Relaxed structures from a DFT study of Y in place of Zr at the 180° domain wall on (100) in polar orthorhombic (Pca21) ZrO2

They can include metastable forms and reference structures, such as a clean host or a free molecule. Learned potentials proposed many of the starting structures, and made any amorphous part.

The defect with the wall at one place (O128YZr63, charge -1), relaxed in r2SCAN+rVV10:
192
Lattice="5.0826 5.0604 0 -5.0826 5.0604 0 -0.0706 -0.079 42.0612" pbc="T T T"
Zr 0.072 4.961 0.164
Zr 0.072 10.021 0.164
O -2.793 5.822 0.628
O 2.29 5.821 0.628
O -1.265 3.431 1.286
O -1.265 8.491 1.286
O 1.276 3.625 1.387
O 1.276 8.686 1.387
O -0.467 0.78 1.984
O -0.467 5.841 1.983
Zr -2.443 4.925 2.461
Zr 2.639 4.925 2.461
Zr 0.052 2.58 2.789
Zr 0.052 7.641 2.789
O -3.109 6.674 3.279
O 1.974 6.674 3.279
O -1.194 3.963 3.886
O 3.889 3.963 3.886
O -3.74 3.944 4.025
O 1.343 3.944 4.025
O -0.605 1.593 4.575
O -0.605 6.653 4.574
Zr -2.473 2.575 5.084
Zr -2.473 7.635 5.084
Zr 0.069 4.925 5.418
Zr 0.069 9.985 5.418
O -3.152 5.914 5.937
O 1.93 5.914 5.937
O -1.198 3.549 6.492
O -1.197 8.609 6.492
O 1.344 3.553 6.657
O 1.344 8.613 6.657
O -0.615 0.853 7.201
O -0.615 5.914 7.201
Zr -2.472 4.926 7.721
Zr 2.611 4.927 7.721
Zr 0.067 2.573 8.05
Zr 0.067 7.634 8.05
O -3.156 6.646 8.572
O 1.926 6.646 8.572
O -1.197 3.948 9.116
O 3.886 3.948 9.116
O -3.738 3.949 9.284
O 1.344 3.949 9.284
O -0.612 1.585 9.833
O -0.612 6.646 9.833
Zr -2.473 2.573 10.354
Zr -2.473 7.634 10.354
Zr 0.073 4.926 10.684
Zr 0.072 9.986 10.684
O -3.147 5.908 11.197
O 1.936 5.908 11.197
O -1.194 3.553 11.744
O -1.195 8.613 11.744
O 1.345 3.546 11.902
O 1.346 8.607 11.902
O -0.592 0.843 12.481
O -0.592 5.903 12.481
Zr -2.47 4.922 12.987
Zr 2.613 4.922 12.987
Zr 0.08 2.575 13.317
Zr 0.08 7.636 13.316
O -3.106 6.679 13.8
O 1.977 6.679 13.8
O -1.204 3.926 14.378
O 3.878 3.926 14.378
O -3.747 3.977 14.5
O 1.335 3.977 14.5
O -0.484 1.635 15.161
O -0.484 6.695 15.161
Zr -2.474 2.562 15.611
Zr -2.474 7.622 15.611
Zr -4.979 4.906 15.931
Zr 0.104 4.907 15.931
O -2.821 5.766 16.32
O 2.261 5.766 16.32
O 1.251 3.339 17.067
O -1.29 3.667 17.062
O 1.251 8.399 17.065
O -1.29 8.727 17.062
O 0.239 0.71 17.803
O 0.24 5.768 17.804
Zr -2.677 4.91 18.23
Zr 2.406 4.91 18.23
Zr -0.106 2.565 18.552
Zr -0.105 7.624 18.552
O -2.094 6.701 18.959
O 2.988 6.702 18.957
O -3.916 3.984 19.629
O 1.167 3.985 19.633
O -1.376 3.927 19.748
O 3.707 3.927 19.746
O 0.528 1.62 20.319
O 0.528 6.679 20.32
Zr -2.662 2.583 20.845
Zr 2.421 2.583 20.846
Zr -0.113 4.927 21.177
Zr -0.114 9.989 21.174
O -1.991 5.905 21.638
O 3.09 5.903 21.636
O 1.152 3.544 22.234
O 1.152 8.607 22.222
O -1.389 3.561 22.388
O -1.39 8.618 22.381
O 0.563 0.86 22.919
O 0.565 5.913 22.922
Zr -2.661 4.926 23.477
Zr 2.426 4.926 23.476
Zr -0.115 2.575 23.816
Zr -0.116 7.63 23.807
O -1.973 6.644 24.296
O 3.11 6.649 24.285
O -3.942 3.956 24.824
O 1.149 3.962 24.859
O -1.4 3.947 25.026
O 3.69 3.955 25
O 0.581 1.581 25.548
O 0.561 6.65 25.559
Zr -2.669 2.594 26.109
Zr 2.438 2.583 26.113
Zr 4.946 4.945 26.433
Zr -0.109 4.915 26.464
O 3.121 5.968 26.94
O -1.937 5.955 26.984
O 1.17 8.675 27.431
O 1.131 3.472 27.491
O 3.636 3.621 27.6
O -1.397 3.565 27.68
O 0.516 0.833 28.231
O 0.624 5.81 28.166
Zr 2.409 4.925 28.735
Zr -2.696 4.916 28.759
Zr -0.133 2.568 29.081
Y -0.151 7.617 29.055
O -2.13 6.625 29.644
O 3.071 6.66 29.597
O 1.13 3.935 30.137
O -3.913 4.018 30.223
O -1.392 3.954 30.322
O 3.634 3.981 30.369
O 0.478 1.619 30.91
O 0.61 6.603 30.939
Zr -2.67 2.576 31.381
Zr 2.386 2.573 31.379
Zr -0.128 4.926 31.712
Zr -0.135 9.977 31.713
O -1.978 5.925 32.273
O 3.101 5.935 32.293
O 1.134 3.563 32.8
O 1.137 8.604 32.821
O -1.408 3.549 32.98
O -1.408 8.61 32.983
O 0.568 0.858 33.529
O 0.544 5.901 33.558
Zr -2.667 4.929 34.014
Zr 2.413 4.935 34.016
Zr -0.13 2.574 34.343
Zr -0.128 7.635 34.346
O -1.984 6.643 34.91
O 3.105 6.643 34.914
O -3.941 3.944 35.443
O 1.14 3.936 35.438
O -1.401 3.957 35.605
O 3.68 3.957 35.607
O 0.553 1.587 36.17
O 0.556 6.65 36.178
Zr 2.415 2.573 36.647
Zr -2.666 2.575 36.65
Zr -0.122 4.923 36.98
Zr -0.122 9.982 36.982
O -1.987 5.909 37.534
O 3.095 5.911 37.536
O 1.145 3.56 38.075
O 1.145 8.62 38.079
O -1.401 3.534 38.212
O -1.402 8.593 38.213
O 0.519 0.827 38.828
O 0.517 5.885 38.83
Zr -2.646 4.922 39.277
Zr 2.436 4.922 39.277
Zr -0.146 2.576 39.607
Zr -0.146 7.637 39.607
O -2.116 6.715 40.125
O 2.966 6.715 40.124
O -3.873 3.881 40.714
O 1.21 3.88 40.713
O -1.333 4.066 40.816
O 3.749 4.066 40.815
O 0.219 1.683 41.475
O 0.22 6.743 41.476
Zr -2.667 2.544 41.902
Zr 2.416 2.545 41.902

The defect with the wall at one place (O128YZr63, charge -1), relaxed in r2SCAN+rVV10:
192
Lattice="5.0826 5.0604 0 -5.0826 5.0604 0 -0.0706 -0.079 42.0612" pbc="T T T"
Zr 0.083 4.95 0.163
Zr 0.083 10.01 0.163
O -2.805 5.811 0.591
O 2.277 5.812 0.591
O -1.252 3.429 1.252
O -1.252 8.489 1.25
O 1.288 3.614 1.355
O 1.288 8.674 1.354
O -0.47 0.78 1.942
O -0.47 5.839 1.942
Zr -2.439 4.918 2.458
Zr 2.643 4.918 2.458
Zr 0.06 2.572 2.787
Zr 0.06 7.632 2.787
O -3.106 6.668 3.238
O 1.977 6.668 3.239
O -1.186 3.96 3.855
O 3.897 3.96 3.851
O -3.732 3.935 3.99
O 1.351 3.934 3.992
O -0.602 1.584 4.53
O -0.601 6.643 4.531
Zr -2.466 2.572 5.083
Zr -2.465 7.632 5.083
Zr 0.078 4.92 5.417
Zr 0.078 9.982 5.415
O -3.144 5.906 5.894
O 1.936 5.908 5.896
O -1.187 3.538 6.464
O -1.187 8.601 6.452
O 1.353 3.553 6.631
O 1.354 8.61 6.623
O -0.61 0.858 7.152
O -0.612 5.911 7.156
Zr -2.463 4.919 7.718
Zr 2.624 4.918 7.719
Zr 0.08 7.621 8.047
Zr 0.079 2.566 8.055
O -3.154 6.637 8.533
O 1.93 6.631 8.543
O 3.908 3.945 9.06
O -1.184 3.952 9.096
O -3.725 3.945 9.243
O 1.365 3.938 9.269
O -0.623 1.569 9.786
O -0.602 6.638 9.797
Zr -2.474 2.574 10.355
Zr -2.45 7.645 10.351
Zr -4.981 4.938 10.673
Zr 0.074 4.908 10.705
O -3.162 5.962 11.185
O 1.896 5.95 11.229
O -1.165 3.464 11.73
O -1.205 8.667 11.67
O -3.671 3.615 11.844
O 1.363 3.558 11.924
O -0.664 5.804 12.405
O -0.555 0.827 12.472
Zr -2.444 4.917 12.978
Zr 2.661 4.908 13.002
Zr 0.098 2.559 13.323
Y 0.116 7.608 13.297
O -3.109 6.649 13.841
O 2.092 6.615 13.889
O -1.164 3.925 14.378
O 3.878 4.009 14.464
O 1.357 3.944 14.567
O -3.668 3.971 14.614
O -0.515 1.609 15.151
O -0.648 6.592 15.179
Zr -2.421 2.564 15.623
Zr -2.447 7.628 15.625
Zr -4.983 4.909 15.956
Zr 0.093 4.918 15.955
O -3.139 5.928 16.538
O 1.94 5.918 16.519
O -1.169 3.555 17.041
O -1.171 8.596 17.062
O 1.373 3.543 17.227
O 1.373 8.604 17.23
O -0.608 0.852 17.768
O -0.584 5.894 17.797
Zr -2.447 4.927 18.261
Zr 2.632 4.922 18.259
Zr 0.093 2.564 18.587
Zr 0.091 7.625 18.59
O -3.146 6.631 19.162
O 1.943 6.631 19.157
O -1.175 3.927 19.68
O 3.907 3.936 19.685
O -3.715 3.943 19.86
O 1.366 3.943 19.857
O -0.597 1.574 20.404
O -0.601 6.637 20.411
Zr -2.452 2.561 20.895
Zr -2.454 7.624 20.899
Zr -4.995 4.916 21.224
Zr 0.087 4.917 21.223
O -3.143 5.91 21.786
O 1.94 5.909 21.784
O -1.178 3.55 22.313
O -1.179 8.61 22.316
O 1.362 3.538 22.484
O 1.363 8.598 22.485
O -0.598 0.847 23.041
O -0.596 5.905 23.043
Zr -2.457 4.92 23.53
Zr 2.625 4.921 23.531
Zr 0.087 2.568 23.86
Zr 0.087 7.628 23.86
O -3.135 6.642 24.407
O 1.948 6.642 24.407
O -1.182 3.934 24.946
O 3.901 3.934 24.947
O -3.724 3.949 25.102
O 1.359 3.949 25.102
O -0.58 1.589 25.691
O -0.581 6.65 25.691
Zr -2.459 2.567 26.163
Zr -2.459 7.627 26.163
Zr -4.993 4.912 26.492
Zr 0.089 4.912 26.492
O -3.099 5.874 27.008
O 1.983 5.874 27.008
O -1.196 3.567 27.582
O -1.196 8.627 27.582
O 1.344 3.511 27.699
O 1.344 8.571 27.699
O -0.478 0.794 28.37
O -0.478 5.854 28.37
Zr -2.467 4.93 28.786
Zr 2.616 4.93 28.786
Zr 0.106 2.584 29.107
Zr 0.106 7.645 29.107
O -2.813 6.785 29.524
O 2.268 6.785 29.524
O -1.284 3.826 30.266
O 3.799 3.827 30.266
O -3.825 4.154 30.265
O 1.258 4.154 30.265
O 0.247 1.726 31.009
O 0.246 6.787 31.009
Zr -2.677 2.586 31.406
Zr 2.406 2.586 31.406
Zr -0.1 4.931 31.727
Zr -0.1 9.991 31.727
O -2.092 5.856 32.165
O 2.991 5.856 32.165
O 1.172 3.515 32.83
O 1.172 8.575 32.83
O -1.371 3.566 32.947
O -1.371 8.626 32.947
O 0.527 0.813 33.53
O 0.527 5.874 33.53
Zr -2.656 4.916 34.019
Zr 2.427 4.916 34.019
Zr -0.109 2.571 34.35
Zr -0.11 7.631 34.35
O -1.992 6.655 34.842
O 3.09 6.655 34.842
O -3.924 3.947 35.428
O 1.159 3.947 35.428
O -1.383 3.945 35.574
O 3.699 3.945 35.574
O 0.556 1.589 36.141
O 0.556 6.65 36.141
Zr -2.654 2.571 36.647
Zr 2.429 2.571 36.647
Zr -0.108 4.918 36.984
Zr -0.108 9.978 36.983
O -1.986 5.897 37.486
O 3.097 5.897 37.485
O 1.159 3.547 38.049
O 1.159 8.607 38.049
O -1.388 3.53 38.18
O -1.388 8.591 38.18
O 0.522 0.816 38.792
O 0.522 5.877 38.792
Zr -2.635 4.913 39.276
Zr 2.448 4.913 39.276
Zr -0.139 2.569 39.605
Zr -0.139 7.63 39.605
O -2.119 6.714 40.082
O 2.964 6.714 40.082
O -3.859 3.869 40.682
O 1.223 3.869 40.682
O -1.319 4.063 40.78
O 3.764 4.063 40.78
O 0.207 1.674 41.44
O 0.207 6.734 41.44
Zr -2.656 2.534 41.9
Zr 2.427 2.533 41.9

The defect with the wall at one place (O128YZr63, charge -1), relaxed in r2SCAN+rVV10:
192
Lattice="5.0826 5.0604 0 -5.0826 5.0604 0 -0.0706 -0.079 42.0612" pbc="T T T"
Zr 0.075 4.958 0.166
Zr 0.075 10.019 0.166
O -2.797 5.819 0.618
O 2.286 5.818 0.618
O -1.262 3.431 1.277
O -1.262 8.491 1.277
O 1.279 3.623 1.378
O 1.279 8.683 1.378
O -0.468 0.781 1.972
O -0.469 5.841 1.972
Zr -2.443 4.923 2.462
Zr 2.639 4.924 2.462
Zr 0.054 2.579 2.79
Zr 0.053 7.639 2.79
O -3.109 6.673 3.267
O 1.974 6.674 3.267
O -1.192 3.963 3.877
O 3.89 3.963 3.877
O -3.739 3.942 4.014
O 1.344 3.942 4.014
O -0.604 1.592 4.562
O -0.604 6.652 4.562
Zr -2.472 2.575 5.085
Zr -2.472 7.635 5.085
Zr 0.07 4.924 5.418
Zr 0.07 9.985 5.418
O -3.15 5.912 5.923
O 1.932 5.911 5.922
O -1.196 3.546 6.482
O -1.196 8.606 6.482
O 1.346 3.553 6.646
O 1.346 8.614 6.646
O -0.613 0.853 7.187
O -0.613 5.913 7.187
Zr -2.471 4.925 7.72
Zr 2.612 4.925 7.72
Zr 0.069 2.572 8.05
Zr 0.069 7.632 8.049
O -3.154 6.646 8.557
O 1.929 6.646 8.557
O -1.195 3.949 9.106
O 3.888 3.949 9.106
O -3.737 3.947 9.272
O 1.346 3.946 9.273
O -0.611 1.584 9.818
O -0.61 6.644 9.819
Zr -2.472 2.573 10.353
Zr -2.472 7.633 10.353
Zr 0.075 4.926 10.684
Zr 0.074 9.986 10.683
O -3.144 5.906 11.182
O 1.939 5.906 11.182
O -1.193 3.55 11.733
O -1.193 8.61 11.733
O 1.347 3.548 11.892
O 1.346 8.607 11.89
O -0.59 0.842 12.465
O -0.59 5.903 12.465
Zr -2.469 4.92 12.986
Zr 2.615 4.92 12.986
Zr 0.082 2.573 13.315
Zr 0.082 7.634 13.316
O -3.102 6.68 13.785
O 1.979 6.679 13.786
O -1.203 3.927 14.366
O 3.879 3.925 14.365
O -3.747 3.976 14.488
O 1.337 3.974 14.491
O -0.48 1.634 15.143
O -0.484 6.69 15.147
Zr -2.471 2.563 15.608
Zr -2.474 7.62 15.611
Zr -4.981 4.904 15.93
Zr 0.111 4.905 15.931
O -2.827 5.766 16.308
O 2.271 5.763 16.303
O 1.25 8.399 17.049
O -1.289 8.72 17.048
O 1.252 3.339 17.062
O -1.288 3.671 17.052
O 0.228 0.719 17.787
O 0.254 5.769 17.794
Zr -2.68 4.909 18.227
Zr 2.409 4.913 18.229
Zr -0.108 2.569 18.558
Zr -0.103 7.62 18.552
O 2.983 6.708 18.943
O -2.087 6.694 18.953
O -3.927 3.986 19.6
O 1.168 3.991 19.636
O -1.383 3.931 19.745
O 3.705 3.938 19.72
O 0.536 1.615 20.31
O 0.513 6.686 20.327
Zr -2.672 2.601 20.842
Zr 2.433 2.586 20.844
Zr -0.106 4.911 21.199
Zr 4.95 4.939 21.167
O 3.095 5.95 21.64
O -1.965 5.936 21.686
O 1.139 3.466 22.239
O 1.177 8.67 22.18
O -1.441 8.679 22.326
O -1.391 3.561 22.406
O 0.61 5.799 22.909
O 0.501 0.823 22.97
Zr -2.694 4.913 23.489
Zr 2.409 4.922 23.464
Zr -0.128 2.567 23.815
Y -0.145 7.619 23.79
O 3.064 6.662 24.319
O -2.136 6.63 24.365
O 1.134 3.937 24.875
O -3.908 4.021 24.96
O -1.389 3.953 25.052
O 3.637 3.981 25.1
O 0.478 1.62 25.644
O 0.611 6.606 25.674
Zr -2.667 2.576 26.112
Zr 2.389 2.572 26.11
Zr -0.123 4.925 26.445
Zr -0.132 9.976 26.446
O -1.977 5.924 27.003
O 3.103 5.935 27.025
O 1.138 3.561 27.533
O 1.141 8.602 27.553
O -1.405 3.55 27.714
O -1.404 8.612 27.718
O 0.573 0.857 28.258
O 0.549 5.9 28.288
Zr -2.664 4.929 28.747
Zr 2.415 4.934 28.75
Zr -0.125 2.572 29.075
Zr -0.123 7.633 29.079
O -1.976 6.638 29.646
O 3.114 6.637 29.651
O -3.939 3.944 30.174
O 1.142 3.935 30.169
O -1.399 3.95 30.346
O 3.682 3.95 30.349
O 0.565 1.582 30.892
O 0.569 6.645 30.899
Zr -2.662 2.572 31.388
Zr 2.419 2.569 31.385
Zr -0.119 4.925 31.711
Zr -0.12 9.984 31.713
O -1.97 5.919 32.275
O 3.112 5.92 32.277
O 1.145 3.558 32.801
O 1.145 8.618 32.804
O -1.396 3.548 32.976
O -1.397 8.607 32.976
O 0.569 0.856 33.525
O 0.567 5.915 33.527
Zr -2.659 4.928 34.02
Zr 2.423 4.928 34.02
Zr -0.119 2.574 34.348
Zr -0.119 7.634 34.348
O -1.973 6.643 34.902
O 3.11 6.643 34.902
O -3.936 3.942 35.434
O 1.147 3.941 35.434
O -1.394 3.954 35.6
O 3.688 3.954 35.6
O 0.562 1.586 36.163
O 0.563 6.647 36.163
Zr -2.66 2.573 36.652
Zr 2.423 2.573 36.652
Zr -0.117 4.923 36.985
Zr -0.117 9.983 36.985
O -1.982 5.908 37.525
O 3.1 5.908 37.526
O 1.15 3.558 38.068
O 1.15 8.618 38.069
O -1.397 3.534 38.205
O -1.397 8.594 38.206
O 0.522 0.825 38.819
O 0.522 5.885 38.819
Zr -2.642 4.92 39.28
Zr 2.441 4.92 39.28
Zr -0.144 2.575 39.609
Zr -0.144 7.635 39.609
O -2.115 6.715 40.115
O 2.967 6.715 40.115
O -3.869 3.878 40.705
O 1.214 3.878 40.705
O -1.328 4.066 40.807
O 3.754 4.066 40.807
O 0.217 1.681 41.466
O 0.217 6.742 41.467
Zr -2.664 2.542 41.904
Zr 2.418 2.542 41.904

The defect with the wall at one place (O128YZr63, charge -1), relaxed in r2SCAN+rVV10:
192
Lattice="5.0826 5.0604 0 -5.0826 5.0604 0 -0.0706 -0.079 42.0612" pbc="T T T"
Zr 0.076 4.96 0.166
Zr 0.076 10.02 0.166
O -2.797 5.821 0.618
O 2.285 5.82 0.618
O -1.262 3.433 1.276
O -1.261 8.494 1.276
O 1.279 3.624 1.378
O 1.279 8.685 1.378
O -0.469 0.783 1.971
O -0.469 5.844 1.971
Zr -2.443 4.926 2.462
Zr 2.639 4.926 2.462
Zr 0.053 2.581 2.79
Zr 0.053 7.641 2.79
O -3.11 6.676 3.267
O 1.973 6.676 3.267
O -1.193 3.966 3.877
O 3.89 3.966 3.877
O -3.739 3.945 4.015
O 1.343 3.945 4.015
O -0.606 1.594 4.561
O -0.606 6.654 4.561
Zr -2.473 2.578 5.085
Zr -2.473 7.639 5.086
Zr 0.069 4.928 5.419
Zr 0.069 9.988 5.419
O -3.154 5.917 5.924
O 1.929 5.917 5.924
O -1.197 3.55 6.482
O -1.197 8.61 6.483
O 1.344 3.558 6.649
O 1.344 8.619 6.649
O -0.617 0.858 7.186
O -0.617 5.918 7.186
Zr -2.473 4.93 7.722
Zr 2.61 4.93 7.722
Zr 0.067 2.576 8.05
Zr 0.067 7.636 8.05
O -3.16 6.648 8.561
O 1.922 6.648 8.56
O -1.197 3.954 9.106
O 3.886 3.954 9.106
O -3.739 3.949 9.278
O 1.344 3.949 9.279
O -0.621 1.586 9.813
O -0.62 6.646 9.813
Zr -2.474 2.578 10.357
Zr -2.474 7.638 10.357
Zr 0.069 4.932 10.686
Zr 0.068 9.993 10.685
O -3.159 5.919 11.19
O 1.925 5.919 11.189
O -1.196 3.555 11.734
O -1.196 8.616 11.735
O 1.345 3.559 11.906
O 1.344 8.618 11.904
O -0.614 0.861 12.447
O -0.613 5.922 12.447
Zr -2.473 4.93 12.991
Zr 2.61 4.93 12.991
Zr 0.074 2.576 13.321
Zr 0.073 7.638 13.32
O -3.144 6.658 13.814
O 1.935 6.658 13.812
O -1.193 3.954 14.364
O 3.889 3.954 14.364
O -3.738 3.958 14.523
O 1.347 3.954 14.526
O -0.591 1.599 15.093
O -0.593 6.66 15.096
Zr -2.469 2.584 15.623
Zr -2.468 7.645 15.625
Zr -5.003 4.93 15.955
Zr 0.084 4.932 15.953
O -3.107 5.887 16.42
O 1.983 5.883 16.411
O -1.202 3.576 16.998
O -1.203 8.64 16.997
O 1.338 3.531 17.13
O 1.333 8.586 17.117
O -0.492 0.825 17.776
O -0.473 5.866 17.777
Zr -2.471 4.937 18.241
Zr 2.604 4.949 18.249
Zr 0.116 2.6 18.573
Zr 0.101 7.657 18.574
O -2.798 6.796 18.94
O 2.23 6.798 18.942
O -1.291 3.83 19.685
O 3.796 3.859 19.671
O -3.838 4.173 19.668
O 1.255 4.164 19.706
O 0.256 1.73 20.426
O 0.209 6.802 20.448
Zr -2.679 2.616 20.861
Zr 2.425 2.592 20.868
Zr -0.1 4.924 21.21
Zr 4.965 4.946 21.183
O -2.082 5.877 21.635
O 2.987 5.907 21.593
O 1.193 8.641 22.215
O 1.164 3.444 22.275
O -1.424 8.691 22.321
O -1.373 3.566 22.396
O 0.559 5.76 22.948
O 0.464 0.793 22.999
Zr -2.692 4.903 23.495
Zr 2.404 4.915 23.467
Zr -0.124 2.566 23.819
Y -0.141 7.621 23.794
O -2.153 6.64 24.343
O 3.044 6.672 24.3
O 1.137 3.937 24.891
O -3.905 4.021 24.972
O -1.386 3.95 25.049
O 3.638 3.98 25.096
O 0.47 1.623 25.65
O 0.603 6.61 25.682
Zr -2.668 2.573 26.112
Zr 2.39 2.57 26.109
Zr -0.12 4.921 26.446
Zr -0.13 9.972 26.448
O -1.982 5.917 26.995
O 3.098 5.928 27.019
O 1.142 3.554 27.537
O 1.143 8.597 27.557
O -1.402 3.547 27.712
O -1.402 8.607 27.715
O 0.571 0.851 28.259
O 0.547 5.893 28.29
Zr -2.663 4.926 28.745
Zr 2.416 4.93 28.749
Zr -0.123 2.57 29.075
Zr -0.12 7.63 29.078
O -1.977 6.637 29.642
O 3.113 6.636 29.648
O -3.936 3.942 30.174
O 1.145 3.934 30.17
O -1.396 3.948 30.344
O 3.685 3.948 30.346
O 0.566 1.58 30.891
O 0.57 6.644 30.898
Zr -2.66 2.57 31.386
Zr 2.421 2.567 31.383
Zr -0.117 4.923 31.71
Zr -0.118 9.982 31.711
O -1.969 5.916 32.272
O 3.113 5.917 32.275
O 1.147 3.555 32.8
O 1.148 8.616 32.804
O -1.394 3.546 32.974
O -1.395 8.606 32.974
O 0.571 0.855 33.523
O 0.569 5.913 33.525
Zr -2.657 4.927 34.019
Zr 2.425 4.927 34.018
Zr -0.117 2.572 34.347
Zr -0.117 7.633 34.347
O -1.972 6.643 34.9
O 3.111 6.642 34.9
O -3.934 3.941 35.433
O 1.149 3.941 35.432
O -1.392 3.954 35.598
O 3.69 3.954 35.598
O 0.564 1.585 36.161
O 0.564 6.646 36.161
Zr -2.658 2.573 36.65
Zr 2.425 2.573 36.65
Zr -0.115 4.922 36.983
Zr -0.115 9.982 36.983
O -1.981 5.908 37.524
O 3.102 5.908 37.524
O 1.151 3.558 38.067
O 1.152 8.618 38.067
O -1.395 3.534 38.204
O -1.395 8.594 38.204
O 0.523 0.825 38.818
O 0.523 5.886 38.818
Zr -2.641 4.921 39.279
Zr 2.442 4.921 39.279
Zr -0.143 2.575 39.608
Zr -0.143 7.636 39.608
O -2.115 6.716 40.114
O 2.968 6.716 40.114
O -3.868 3.879 40.704
O 1.215 3.879 40.704
O -1.327 4.067 40.806
O 3.755 4.067 40.806
O 0.217 1.682 41.465
O 0.217 6.743 41.465
Zr -2.663 2.543 41.904
Zr 2.419 2.543 41.904

The defect with the wall at one place (O128YZr63, charge -1), relaxed in r2SCAN+rVV10:
192
Lattice="5.0826 5.0604 0 -5.0826 5.0604 0 -0.0706 -0.079 42.0612" pbc="T T T"
Zr 0.075 4.959 0.166
Zr 0.075 10.019 0.166
O -2.797 5.819 0.618
O 2.285 5.819 0.618
O -1.262 3.432 1.277
O -1.262 8.492 1.277
O 1.279 3.623 1.379
O 1.279 8.684 1.379
O -0.469 0.782 1.971
O -0.469 5.843 1.972
Zr -2.444 4.926 2.462
Zr 2.638 4.926 2.462
Zr 0.052 2.58 2.79
Zr 0.052 7.641 2.79
O -3.111 6.675 3.267
O 1.972 6.675 3.267
O -1.194 3.965 3.877
O 3.888 3.965 3.877
O -3.741 3.944 4.016
O 1.341 3.944 4.016
O -0.608 1.594 4.561
O -0.608 6.654 4.561
Zr -2.475 2.577 5.086
Zr -2.475 7.638 5.086
Zr 0.067 4.927 5.419
Zr 0.067 9.987 5.419
O -3.157 5.917 5.925
O 1.926 5.916 5.924
O -1.2 3.55 6.483
O -1.2 8.61 6.483
O 1.342 3.558 6.65
O 1.342 8.618 6.65
O -0.621 0.858 7.185
O -0.621 5.918 7.185
Zr -2.476 4.93 7.722
Zr 2.607 4.93 7.722
Zr 0.063 2.575 8.05
Zr 0.063 7.636 8.05
O -3.166 6.646 8.562
O 1.917 6.646 8.561
O -1.201 3.953 9.106
O 3.882 3.953 9.106
O -3.742 3.948 9.28
O 1.34 3.947 9.28
O -0.627 1.585 9.811
O -0.627 6.646 9.811
Zr -2.479 2.578 10.357
Zr -2.479 7.638 10.358
Zr 0.063 4.933 10.685
Zr 0.063 9.993 10.684
O -3.168 5.921 11.192
O 1.915 5.921 11.191
O -1.201 3.556 11.734
O -1.201 8.616 11.734
O 1.34 3.561 11.91
O 1.34 8.62 11.909
O -0.626 0.864 12.44
O -0.626 5.924 12.441
Zr -2.479 4.931 12.993
Zr 2.604 4.931 12.992
Zr 0.064 2.576 13.319
Zr 0.065 7.636 13.32
O -3.163 6.651 13.819
O 1.92 6.652 13.818
O -1.2 3.955 14.364
O 3.883 3.954 14.363
O -3.742 3.952 14.534
O 1.339 3.951 14.536
O -0.619 1.588 15.074
O -0.618 6.647 15.078
Zr -2.477 2.581 15.626
Zr -2.478 7.643 15.626
Zr -5.014 4.935 15.956
Zr 0.07 4.933 15.957
O -3.148 5.915 16.443
O 1.933 5.911 16.438
O -1.198 3.558 16.997
O -1.198 8.619 16.991
O 1.341 8.615 17.149
O 1.341 3.553 17.159
O -0.592 0.855 17.721
O -0.593 5.912 17.732
Zr -2.474 4.929 18.254
Zr 2.607 4.928 18.259
Zr 0.078 2.58 18.6
Zr 0.083 7.642 18.584
O 1.983 6.693 19.032
O -3.104 6.687 19.059
O -1.212 3.934 19.632
O 3.879 3.938 19.617
O -3.752 4.001 19.737
O 1.328 3.991 19.763
O -0.493 1.625 20.41
O -0.443 6.733 20.435
Zr -2.496 2.574 20.873
Zr -2.46 7.648 20.878
Zr -4.968 4.909 21.206
Zr 0.072 4.908 21.223
O -2.705 5.786 21.601
O 2.164 5.817 21.601
O 1.257 3.305 22.325
O -1.287 3.579 22.331
O 3.744 3.774 22.276
O 1.282 8.482 22.279
O 0.282 0.716 23.077
O 0.187 5.594 23.12
Zr -2.653 4.887 23.504
Zr 2.339 4.914 23.498
Zr -0.097 2.55 23.822
Y -0.13 7.627 23.81
O 2.96 6.694 24.249
O -2.227 6.678 24.306
O 1.152 3.945 24.934
O -1.37 3.919 25.048
O -3.881 4.045 24.989
O 3.649 3.972 25.092
O 0.443 1.639 25.672
O 0.581 6.631 25.708
Zr -2.668 2.573 26.116
Zr 2.394 2.571 26.116
Zr -0.125 9.971 26.446
Zr -0.119 4.918 26.45
O -1.991 5.903 26.98
O 3.085 5.917 27.007
O 1.147 3.549 27.55
O 1.15 8.592 27.565
O -1.397 3.546 27.714
O -1.396 8.604 27.715
O 0.567 0.844 28.266
O 0.542 5.885 28.297
Zr -2.661 4.922 28.747
Zr 2.419 4.927 28.75
Zr -0.117 2.568 29.078
Zr -0.116 7.629 29.08
O -1.979 6.638 29.637
O 3.111 6.637 29.644
O -3.932 3.942 30.178
O 1.15 3.934 30.176
O -1.392 3.946 30.345
O 3.69 3.946 30.346
O 0.567 1.58 30.895
O 0.57 6.645 30.902
Zr -2.657 2.568 31.387
Zr 2.424 2.565 31.384
Zr -0.113 4.92 31.712
Zr -0.114 9.98 31.713
O -1.968 5.913 32.272
O 3.115 5.914 32.274
O 1.151 3.553 32.803
O 1.151 8.613 32.806
O -1.391 3.544 32.975
O -1.391 8.604 32.975
O 0.572 0.852 33.525
O 0.571 5.91 33.527
Zr -2.654 4.925 34.019
Zr 2.428 4.925 34.019
Zr -0.114 2.571 34.348
Zr -0.114 7.631 34.348
O -1.97 6.642 34.901
O 3.113 6.641 34.901
O -3.931 3.94 35.434
O 1.151 3.939 35.434
O -1.39 3.952 35.599
O 3.693 3.952 35.599
O 0.566 1.584 36.162
O 0.566 6.645 36.163
Zr -2.656 2.572 36.651
Zr 2.427 2.572 36.651
Zr -0.113 4.92 36.984
Zr -0.113 9.981 36.984
O -1.98 5.907 37.525
O 3.103 5.906 37.525
O 1.153 3.556 38.068
O 1.153 8.617 38.068
O -1.394 3.532 38.205
O -1.394 8.593 38.205
O 0.524 0.824 38.819
O 0.524 5.884 38.819
Zr -2.64 4.92 39.279
Zr 2.443 4.92 39.279
Zr -0.142 2.574 39.609
Zr -0.142 7.635 39.609
O -2.115 6.715 40.114
O 2.968 6.715 40.114
O -3.868 3.878 40.705
O 1.215 3.878 40.705
O -1.327 4.066 40.806
O 3.755 4.066 40.806
O 0.218 1.681 41.466
O 0.217 6.742 41.466
Zr -2.664 2.542 41.904
Zr 2.419 2.542 41.904
